Relaxed structures: Fm-3m Mg2Si(110) on F-43m YNiSb(110)

1 cell of Mg2Si(110) on 1 of YNiSb(110), with [1-10] along [1-10]; the film is strained by −0.1% and −0.1% in the plane and +0.2% along its normal. The learned potential PET-MAD placed the film on the substrate, for up to three pairs of terminations. DFT then relaxed up to 6 Å on each side of the interface, with the rest of the substrate held and the rest of the film rigid, and the same atoms of each slab alone.

The interface (20 Mg, 10 Ni, 10 Sb, 10 Si and 10 Y atoms), relaxed in r2SCAN+rVV10:
60
Lattice="4.4633 0 0 0 6.312 0 0 0 56" pbc="T T F"
Sb 2.232 0.065 6.666
Y 2.229 3.201 6.727
Ni 4.46 1.512 6.918
Sb 4.461 3.168 8.953
Ni 2.231 4.711 8.97
Y 0.001 6.306 8.976
Sb 2.232 0 11.202
Ni 0 1.578 11.202
Y 2.232 3.156 11.202
Y 0 0 13.434
Sb 0 3.156 13.434
Ni 2.232 4.734 13.434
Sb 2.232 0 15.665
Ni 0 1.578 15.665
Y 2.232 3.156 15.665
Y 0 0 17.897
Sb 0 3.156 17.897
Ni 2.232 4.734 17.897
Sb 2.232 0 20.129
Ni 0 1.578 20.129
Y 2.232 3.156 20.129
Y 0 6.309 22.323
Sb 0 3.159 22.393
Ni 2.232 4.715 22.366
Sb 2.232 0.063 24.494
Ni 0 1.562 24.57
Y 2.232 3.221 24.695
Y 0.001 6.003 26.688
Sb 0.001 2.877 26.888
Ni 2.232 4.2 27.532
Si 2.232 5.948 29.038
Mg 0 1.277 29.343
Mg 0 4.386 29.349
Mg 2.232 1.149 31.44
Mg 2.232 4.359 31.432
Si 0 2.776 31.51
Mg 0 1.189 33.722
Mg 0 4.354 33.725
Si 2.232 5.924 33.706
Mg 2.232 1.191 35.956
Si 0 2.769 35.956
Mg 2.232 4.347 35.956
Mg 0 1.191 38.195
Mg 0 4.347 38.195
Si 2.232 5.925 38.195
Mg 2.232 1.191 40.434
Si 0 2.769 40.434
Mg 2.232 4.347 40.434
Mg 0 1.191 42.673
Mg 0 4.347 42.673
Si 2.232 5.925 42.673
Mg 2.232 1.191 44.912
Si 0 2.769 44.912
Mg 2.232 4.347 44.912
Mg 0.001 1.218 47.167
Mg 0.002 4.322 47.165
Si 2.233 5.926 47.186
Mg 2.231 1.313 49.292
Mg 2.231 4.218 49.286
Si 4.462 2.769 49.407

The strained slab of Fm-3m Mg2Si(110) alone (20 Mg and 10 Si atoms), relaxed in r2SCAN+rVV10:
30
Lattice="4.4633 0 0 0 6.312 0 0 0 33.6" pbc="T T F"
Si 2.232 5.934 6.72
Mg 0 1.069 6.84
Mg 0 4.478 6.836
Si 0 2.775 8.937
Mg 2.232 1.168 8.963
Mg 2.232 4.383 8.96
Mg 4.462 1.186 11.201
Mg 4.462 4.364 11.199
Si 2.231 5.93 11.233
Mg 2.229 1.198 13.428
Si 4.46 2.776 13.428
Mg 2.229 4.354 13.428
Mg 4.46 1.198 15.667
Mg 4.46 4.354 15.667
Si 2.229 5.932 15.667
Mg 2.229 1.198 17.907
Si 4.46 2.776 17.907
Mg 2.229 4.354 17.907
Mg 4.46 1.198 20.146
Mg 4.46 4.354 20.146
Si 2.229 5.932 20.146
Mg 2.229 1.198 22.385
Si 4.46 2.776 22.385
Mg 2.229 4.354 22.385
Mg 4.461 1.225 24.639
Mg 4.462 4.328 24.638
Si 2.23 5.932 24.659
Mg 2.228 1.32 26.764
Mg 2.228 4.225 26.759
Si 4.459 2.776 26.88
